Relaxed surfaces of SiV7Nd8O32 (I222)

Miller indices refer to the conventional cell with roughly a = 10.4 Å, b = 20.8 Å, c = 6.4 Å. A slab's termination, or an adsorbate's site, needn't be the most stable one. Unless it was free, the lattice is the bulk crystal's, which may come from another functional.

A (120) slab (16 Nd, 64 O, 2 Si and 14 V atoms, net moment 2 μB), relaxed in r2SCAN:
96
Lattice="6.4266 0 0 0 29.3809 0 0 0 21.8602" pbc="T T F"
O 0.452 18.382 7.733
O 0.485 3.647 7.83
O 1.13 7.308 7.84
O 0.488 11.006 7.82
O 1.114 14.682 7.824
O 1.118 22.087 7.837
O 0.484 25.736 7.818
O 0.987 0.005 7.942
O 2.732 2.307 8.944
O 2.703 17.06 8.883
V 1.579 18.381 8.939
O 2.704 19.7 8.887
O 2.732 27.074 8.935
V 1.616 3.641 9.037
O 2.744 4.948 8.971
O 5.317 5.999 9.008
O 5.31 8.637 8.978
O 2.735 9.691 8.974
V 1.611 11.01 9.034
O 2.733 12.33 8.965
O 5.304 13.377 8.985
V 6.423 14.698 9.04
O 5.294 16.012 8.96
O 5.296 20.749 8.963
O 5.312 23.385 9.013
O 2.744 24.431 8.955
V 1.616 25.739 9.025
V 0.009 7.32 9.056
Nd 4.808 18.38 9.106
V 0 22.062 9.053
O 5.377 1.273 9.183
Nd 4.873 3.614 9.173
Nd 3.194 7.322 9.17
Nd 4.854 11.008 9.152
Nd 3.181 14.699 9.154
Nd 3.186 22.06 9.166
Nd 4.873 25.768 9.162
O 5.378 28.109 9.174
Nd 3.214 -0.001 9.291
Si 6.375 0.001 9.28
O 0.509 18.379 10.323
O 0.566 3.659 10.429
O 1.084 7.334 10.434
O 0.541 11.015 10.415
O 1.075 14.714 10.419
O 1.081 22.034 10.431
O 0.568 25.717 10.417
O 1.041 29.377 10.488
O 4.288 3.652 11.441
O 3.754 7.351 11.445
O 4.297 11.032 11.426
O 3.78 14.707 11.432
O 4.255 18.37 11.372
O 3.781 22.03 11.443
O 4.295 25.713 11.429
O 3.722 29.369 11.537
Nd 0 18.367 12.57
Si 3.161 18.366 12.581
Nd 6.394 3.668 12.706
Nd 1.641 7.358 12.708
Nd 6.407 11.045 12.69
Nd 1.66 14.752 12.687
O 2.163 17.093 12.677
O 2.165 19.638 12.686
Nd 1.66 21.98 12.698
Nd 6.399 25.687 12.694
V 3.209 3.669 12.82
V 4.825 7.356 12.826
V 3.222 11.046 12.805
V 4.829 14.725 12.823
V 4.829 22.009 12.836
O 2.099 24.363 12.847
V 3.213 25.686 12.807
Nd 1.594 29.367 12.754
O 2.081 2.355 12.901
O 2.091 4.99 12.875
O 5.946 6.037 12.895
O 5.948 8.675 12.886
O 2.097 9.729 12.882
O 2.104 12.367 12.852
O 5.957 13.418 12.89
O 5.945 16.06 12.917
O 5.946 20.674 12.925
O 5.957 23.316 12.905
O 2.082 26.998 12.897
V 4.793 29.367 12.922
O 5.916 1.306 12.977
O 5.917 28.047 12.974
O 4.2 18.361 13.919
O 4.328 3.684 14.036
O 3.701 7.36 14.04
O 4.344 11.058 14.02
O 3.699 14.72 14.03
O 3.698 22.011 14.042
O 4.331 25.66 14.024
O 3.665 29.365 14.127

A (120) slab with H added as an adsorbate (1 H, 16 Nd, 64 O, 2 Si and 14 V atoms, net moment 1 μB), relaxed in r2SCAN with the first 48 atoms held:
97
Lattice="6.4266 0 0 0 29.3809 0 0 0 21.8602" pbc="T T F"
O 0.452 18.382 6.483
O 0.485 3.647 6.58
O 1.13 7.308 6.59
O 0.488 11.006 6.57
O 1.114 14.682 6.574
O 1.118 22.087 6.587
O 0.484 25.736 6.568
O 0.987 0.005 6.692
O 2.703 17.06 7.633
O 2.704 19.7 7.637
O 2.732 2.307 7.694
O 2.744 4.948 7.721
O 5.31 8.637 7.728
O 2.735 9.691 7.724
O 2.733 12.33 7.715
O 5.304 13.377 7.735
O 5.294 16.012 7.71
V 1.579 18.381 7.689
O 5.296 20.749 7.713
O 2.744 24.431 7.705
O 2.732 27.074 7.685
V 1.616 3.641 7.787
O 5.317 5.999 7.758
V 0.009 7.32 7.806
V 1.611 11.01 7.784
V 6.423 14.698 7.79
V 0 22.062 7.803
O 5.312 23.385 7.763
V 1.616 25.739 7.775
O 5.377 1.273 7.933
Nd 4.873 3.614 7.923
Nd 3.194 7.322 7.92
Nd 4.854 11.008 7.902
Nd 3.181 14.699 7.904
Nd 4.808 18.38 7.856
Nd 3.186 22.06 7.916
Nd 4.873 25.768 7.912
O 5.378 28.109 7.924
Nd 3.214 -0.001 8.041
Si 6.375 0.001 8.03
O 0.509 18.379 9.073
O 0.566 3.659 9.179
O 1.084 7.334 9.184
O 0.541 11.015 9.165
O 1.075 14.714 9.169
O 1.081 22.034 9.181
O 0.568 25.717 9.167
O 1.041 29.377 9.238
O 4.252 18.34 10.141
O 4.289 3.654 10.191
O 3.756 7.354 10.195
O 4.299 11.036 10.176
O 3.784 14.714 10.179
O 3.788 22.047 10.196
O 4.296 25.712 10.182
O 3.723 29.371 10.288
Nd 0.016 18.361 11.305
Si 3.156 18.38 11.345
Nd 6.411 11.054 11.44
Nd 1.669 14.773 11.436
O 2.135 19.643 11.433
Nd 1.662 21.975 11.439
Nd 6.402 25.691 11.446
Nd 6.395 3.674 11.456
Nd 1.642 7.366 11.458
O 2.149 17.112 11.455
Nd 1.595 29.371 11.504
V 3.21 3.672 11.571
O 2.093 4.993 11.625
O 5.949 6.04 11.646
V 4.826 7.36 11.577
O 5.948 8.679 11.636
O 2.098 9.734 11.634
V 3.225 11.051 11.556
O 2.111 12.373 11.605
O 5.964 13.419 11.639
V 4.84 14.729 11.568
O 5.965 20.693 11.649
V 4.838 22.007 11.586
O 2.106 24.362 11.61
V 3.216 25.688 11.561
O 2.083 26.999 11.646
O 5.916 1.308 11.728
O 2.081 2.358 11.652
O 5.96 16.055 11.657
O 5.951 23.324 11.685
O 5.919 28.049 11.726
V 4.793 29.369 11.673
O 4.229 18.458 12.658
O 4.329 3.688 12.787
O 3.703 7.364 12.791
O 4.348 11.063 12.771
O 3.712 14.731 12.78
O 3.709 21.934 12.803
O 4.334 25.669 12.778
O 3.665 29.367 12.878
H 4.033 19.177 13.268

A (120) slab (16 Nd, 64 O, 2 Si and 14 V atoms, net moment 2 μB), relaxed in HSE06+D4 with the first 48 atoms held:
96
Lattice="6.4266 0 0 0 29.3809 0 0 0 21.8602" pbc="T T F"
O 0.452 18.382 6.483
O 0.485 3.647 6.58
O 1.13 7.308 6.59
O 0.488 11.006 6.57
O 1.114 14.682 6.574
O 1.118 22.087 6.587
O 0.484 25.736 6.568
O 0.987 0.005 6.692
O 2.703 17.06 7.633
O 2.704 19.7 7.637
O 2.732 2.307 7.694
O 2.744 4.948 7.721
O 5.31 8.637 7.728
O 2.735 9.691 7.724
O 2.733 12.33 7.715
O 5.304 13.377 7.735
O 5.294 16.012 7.71
V 1.579 18.381 7.689
O 5.296 20.749 7.713
O 2.744 24.431 7.705
O 2.732 27.074 7.685
V 1.616 3.641 7.787
O 5.317 5.999 7.758
V 0.009 7.32 7.806
V 1.611 11.01 7.784
V 6.423 14.698 7.79
V 0 22.062 7.803
O 5.312 23.385 7.763
V 1.616 25.739 7.775
O 5.377 1.273 7.933
Nd 4.873 3.614 7.923
Nd 3.194 7.322 7.92
Nd 4.854 11.008 7.902
Nd 3.181 14.699 7.904
Nd 4.808 18.38 7.856
Nd 3.186 22.06 7.916
Nd 4.873 25.768 7.912
O 5.378 28.109 7.924
Nd 3.214 -0.001 8.041
Si 6.375 0.001 8.03
O 0.509 18.379 9.073
O 0.566 3.659 9.179
O 1.084 7.334 9.184
O 0.541 11.015 9.165
O 1.075 14.714 9.169
O 1.081 22.034 9.181
O 0.568 25.717 9.167
O 1.041 29.377 9.238
O 4.258 18.371 10.12
O 4.282 3.654 10.177
O 3.76 7.351 10.18
O 4.291 11.033 10.161
O 3.784 14.712 10.164
O 3.785 22.026 10.177
O 4.287 25.711 10.165
O 3.723 29.37 10.272
Nd 0.008 18.368 11.296
Si 3.141 18.367 11.3
Nd 6.383 3.668 11.431
Nd 1.652 7.359 11.433
Nd 6.396 11.045 11.415
Nd 1.671 14.755 11.412
O 2.15 17.095 11.403
O 2.15 19.637 11.41
Nd 1.671 21.978 11.423
Nd 6.387 25.687 11.42
V 3.197 3.669 11.54
V 4.837 7.357 11.544
V 3.211 11.047 11.523
V 4.843 14.729 11.538
V 3.201 25.686 11.526
Nd 1.603 29.367 11.479
O 2.079 2.363 11.616
O 2.09 4.984 11.592
O 5.948 6.044 11.61
O 5.95 8.669 11.6
O 2.095 9.737 11.597
O 2.103 12.36 11.57
O 5.957 13.427 11.602
O 5.947 16.056 11.626
O 5.947 20.679 11.635
V 4.841 22.006 11.551
O 5.955 23.308 11.618
O 2.097 24.37 11.567
O 2.079 26.991 11.611
V 4.803 29.367 11.637
O 5.916 1.299 11.69
O 5.917 28.055 11.685
O 4.302 3.684 12.747
O 3.728 7.361 12.749
O 4.319 11.057 12.73
O 3.727 14.728 12.738
O 4.176 18.364 12.667
O 4.305 25.663 12.734
O 3.725 22.004 12.75
O 3.693 29.365 12.837

A (120) slab with H added as an adsorbate (1 H, 16 Nd, 64 O, 2 Si and 14 V atoms, net moment 1 μB), relaxed in HSE06+D4 with the first 48 atoms held:
97
Lattice="6.4266 0 0 0 29.3809 0 0 0 21.8602" pbc="T T F"
O 0.452 18.382 6.483
O 0.485 3.647 6.58
O 1.13 7.308 6.59
O 0.488 11.006 6.57
O 1.114 14.682 6.574
O 1.118 22.087 6.587
O 0.484 25.736 6.568
O 0.987 0.005 6.692
O 2.703 17.06 7.633
O 2.704 19.7 7.637
O 2.732 2.307 7.694
O 2.744 4.948 7.721
O 5.31 8.637 7.728
O 2.735 9.691 7.724
O 2.733 12.33 7.715
O 5.304 13.377 7.735
O 5.294 16.012 7.71
V 1.579 18.381 7.689
O 5.296 20.749 7.713
O 2.744 24.431 7.705
O 2.732 27.074 7.685
V 1.616 3.641 7.787
O 5.317 5.999 7.758
V 0.009 7.32 7.806
V 1.611 11.01 7.784
V 6.423 14.698 7.79
V 0 22.062 7.803
O 5.312 23.385 7.763
V 1.616 25.739 7.775
O 5.377 1.273 7.933
Nd 4.873 3.614 7.923
Nd 3.194 7.322 7.92
Nd 4.854 11.008 7.902
Nd 3.181 14.699 7.904
Nd 4.808 18.38 7.856
Nd 3.186 22.06 7.916
Nd 4.873 25.768 7.912
O 5.378 28.109 7.924
Nd 3.214 -0.001 8.041
Si 6.375 0.001 8.03
O 0.509 18.379 9.073
O 0.566 3.659 9.179
O 1.084 7.334 9.184
O 0.541 11.015 9.165
O 1.075 14.714 9.169
O 1.081 22.034 9.181
O 0.568 25.717 9.167
O 1.041 29.377 9.238
O 4.252 18.342 10.124
O 4.283 3.655 10.176
O 3.76 7.353 10.179
O 4.294 11.035 10.16
O 3.787 14.715 10.162
O 3.79 22.042 10.179
O 4.29 25.71 10.166
O 3.723 29.37 10.271
Nd 0.012 18.36 11.285
Si 3.148 18.382 11.318
Nd 6.386 3.673 11.429
Nd 1.65 7.365 11.432
Nd 6.402 11.053 11.414
Nd 1.677 14.773 11.41
O 2.142 17.115 11.427
O 2.126 19.642 11.405
Nd 1.667 21.974 11.414
Nd 6.392 25.692 11.42
V 3.202 3.671 11.54
V 4.833 7.359 11.544
V 3.218 11.05 11.524
V 4.847 14.73 11.535
V 3.207 25.688 11.529
Nd 1.6 29.371 11.476
O 2.08 2.366 11.615
O 2.094 4.984 11.591
O 5.947 6.048 11.61
O 5.947 8.669 11.599
O 2.098 9.742 11.598
O 2.112 12.363 11.571
O 5.96 13.426 11.602
O 5.961 16.046 11.618
O 5.964 20.701 11.611
V 4.843 22.004 11.553
O 5.944 23.315 11.647
O 2.106 24.371 11.576
O 2.083 26.99 11.61
V 4.799 29.368 11.638
O 5.913 1.299 11.689
O 5.916 28.058 11.686
O 4.218 18.465 12.632
O 4.311 3.685 12.745
O 3.72 7.364 12.748
O 4.33 11.06 12.729
O 3.729 14.735 12.736
O 4.315 25.671 12.736
O 3.723 21.929 12.76
O 3.683 29.366 12.834
H 4.02 19.187 13.232
